Relaxed surfaces of Si11As4 (C2/m)

Miller indices refer to the conventional cell with roughly a = 25.0 Å, b = 3.8 Å, c = 16.2 Å, beta = 120.2°. A slab's termination, or an adsorbate's site, needn't be the most stable one. Unless it was free, the lattice is the bulk crystal's, which may come from another functional.

A (001) slab (16 As and 44 Si atoms), relaxed in r2SCAN:
60
Lattice="3.7656 0 0 0 25.1495 0 0 0 27.7888" pbc="T T F"
As 1.883 10.322 5.96
As 0 7.184 6.777
Si 0 9.568 7.153
Si 1.883 21.372 7.664
Si 1.883 6.589 8.124
Si 0 20.132 8.135
Si 1.883 4.362 8.707
Si 0 18.003 8.873
As 0 2.994 9.068
As 1.883 16.528 9.063
As 0 10.607 9.317
As 1.883 22.981 9.503
Si 1.883 7.267 10.369
Si 1.883 9.626 10.421
Si 0 19.738 10.667
Si 0 22.106 10.709
Si 0 3.993 11.314
Si 0 6.343 11.403
Si 1.883 16.702 11.469
As 1.883 0.783 11.846
As 0 13.432 11.819
Si 1.883 19.005 11.827
Si 1.883 3.106 12.404
Si 0 15.734 12.444
Si 1.883 10.248 12.698
Si 0 22.815 12.982
Si 0 0.021 13.13
Si 1.883 12.597 13.061
Si 0 6.952 13.678
Si 0 9.31 13.722
Si 1.883 19.629 14.067
Si 1.883 21.987 14.111
Si 1.883 3.768 14.659
Si 0 16.342 14.728
Si 1.883 6.125 14.807
Si 0 18.691 15.091
Si 1.883 13.205 15.345
Si 0 0.684 15.385
As 0 3.006 15.943
Si 0 9.935 15.962
As 1.883 15.507 15.97
Si 0 12.237 16.32
Si 1.883 22.596 16.386
Si 1.883 24.946 16.475
Si 1.883 6.833 17.08
Si 1.883 9.202 17.121
Si 0 19.313 17.367
Si 0 21.672 17.419
As 0 5.958 18.285
As 1.883 18.332 18.472
As 1.883 0.796 18.721
As 0 12.411 18.726
Si 1.883 10.937 18.916
Si 0 24.578 19.082
Si 1.883 8.807 19.654
Si 0 22.35 19.665
Si 0 7.567 20.125
Si 1.883 19.371 20.636
As 1.883 21.756 21.012
As 0 18.618 21.829

A (001) slab (8 As and 22 Si atoms), relaxed in r2SCAN with the first 15 atoms held:
30
Lattice="3.7656 0 0 -1.8828 12.5748 0 0 0 28.3056" pbc="T T F"
Si 0 4.048 11.333
Si 0 6.381 11.54
As 1.883 0.834 11.859
Si 1.883 3.161 12.402
Si 1.883 10.246 12.906
Si 0 0.03 13.121
Si 0 7.004 13.81
Si 0 9.36 13.979
Si 1.883 3.76 14.668
Si 1.883 6.118 14.883
Si 0 0.629 15.387
As 0 2.956 15.929
Si 0 9.984 16.249
Si 0 12.317 16.456
Si 1.883 6.787 17.144
As 0 8.337 7.545
Si 1.883 4.704 8.128
Si 1.883 7.046 8.313
As 0 3.516 8.955
As 0 10.24 9.269
Si 1.883 7.289 10.598
Si 1.883 9.592 10.635
Si 1.883 9.113 17.314
As 0 5.679 18.179
As 1.883 0.784 18.64
Si 1.883 12.175 19.411
Si 1.883 9.864 19.524
Si 0 6.87 20.39
Si 1.883 5.485 20.633
As 0 9.206 20.846

A (100) slab (16 As and 44 Si atoms), relaxed in r2SCAN:
60
Lattice="7.5311 0 0 0 16.4207 0 0 0 24.8885" pbc="T T F"
As 3.696 2.233 7.016
As 0.074 2.144 7.052
Si 6.947 13.467 7.523
Si 5.624 3.086 8.018
As 3.819 15.898 8.03
As 0.021 16.101 8.039
Si 1.904 3.156 8.342
Si 4.861 13.756 8.643
Si 1.879 5.541 8.76
As 3.873 11.654 9.183
As 0.014 11.786 9.193
Si 5.669 4.806 9.538
Si 1.924 16.083 9.509
Si 5.669 16.38 9.523
Si 1.912 1.86 10.267
Si 5.65 2.25 10.328
Si 0.152 5.703 10.373
Si 3.631 5.682 10.361
Si 1.945 12.24 10.549
As 3.832 8.093 10.747
Si 5.724 12.142 10.681
As 7.489 8.111 10.759
Si 5.651 14.546 11.063
Si 1.894 14.487 11.233
Si 0.057 2.302 11.601
Si 3.733 2.31 11.613
Si 1.903 8.505 12.133
Si 5.654 8.482 12.297
Si 0.067 4.506 12.388
Si 3.714 4.495 12.391
Si 3.834 14.893 12.462
Si 7.482 14.881 12.465
Si 1.895 10.903 12.554
Si 5.647 10.88 12.718
Si 3.814 0.657 13.241
Si 7.49 0.664 13.253
Si 5.654 4.899 13.619
Si 1.896 4.839 13.79
As 0.06 11.273 14.093
As 3.717 11.292 14.104
Si 1.826 7.244 14.171
Si 5.604 7.146 14.303
Si 1.898 0.716 14.526
Si 3.917 13.703 14.49
Si 7.397 13.681 14.478
Si 5.636 1.105 14.587
Si 1.877 3.007 15.333
Si 5.624 3.303 15.345
Si 1.88 14.581 15.313
As 0.004 7.601 15.658
As 3.677 7.733 15.669
Si 5.67 13.844 16.09
Si 2.689 5.632 16.209
Si 5.643 16.228 16.511
As 7.525 3.285 16.817
As 3.729 3.491 16.824
Si 1.923 16.298 16.836
Si 0.6 5.921 17.326
As 3.851 0.731 17.838
As 7.473 0.819 17.801

A (10-1) slab (16 As and 44 Si atoms), relaxed in r2SCAN:
60
Lattice="3.7656 0 0 0 21.4537 0 0 0 28.9817" pbc="T T F"
Si 1.883 1.725 7.015
Si 0 2.954 7.57
As 0 9.886 7.561
Si 1.883 11.302 7.655
As 1.883 18.032 7.838
Si 0 19.432 8.088
As 1.883 6.384 8.167
As 0 14.476 8.547
Si 0 4.989 8.695
Si 1.883 13.102 9.125
Si 1.883 1.015 9.281
Si 0 21.131 9.644
Si 0 9.178 9.872
Si 1.883 7.807 10.092
Si 1.883 17.341 10.17
Si 0 15.955 10.417
Si 0 3.986 10.818
Si 1.883 2.61 11.007
Si 1.883 12.215 11.292
Si 0 10.854 11.521
Si 0 20.133 11.757
As 1.883 18.693 12.131
Si 1.883 6.826 12.238
As 0 5.418 12.735
As 0 15.396 12.749
Si 1.883 13.912 12.908
As 1.883 1.88 13.287
Si 0 0.396 13.379
Si 0 9.871 13.672
Si 1.883 8.497 13.91
Si 1.883 12.957 15.072
Si 0 11.583 15.31
Si 0 21.058 15.602
As 1.883 19.574 15.695
Si 1.883 7.542 16.074
As 0 6.058 16.232
As 0 16.036 16.246
Si 1.883 14.628 16.744
As 1.883 2.761 16.851
Si 0 1.321 17.224
Si 0 10.6 17.461
Si 1.883 9.239 17.689
Si 1.883 18.844 17.975
Si 0 17.468 18.163
Si 0 5.498 18.564
Si 1.883 4.113 18.812
Si 1.883 13.647 18.889
Si 0 12.276 19.11
Si 0 0.323 19.337
Si 1.883 20.439 19.701
Si 1.883 8.351 19.857
Si 0 16.465 20.287
As 0 6.978 20.435
As 1.883 15.07 20.814
Si 0 2.021 20.893
As 1.883 3.422 21.143
Si 1.883 10.152 21.327
As 0 11.568 21.421
Si 0 18.5 21.412
Si 1.883 19.729 21.967
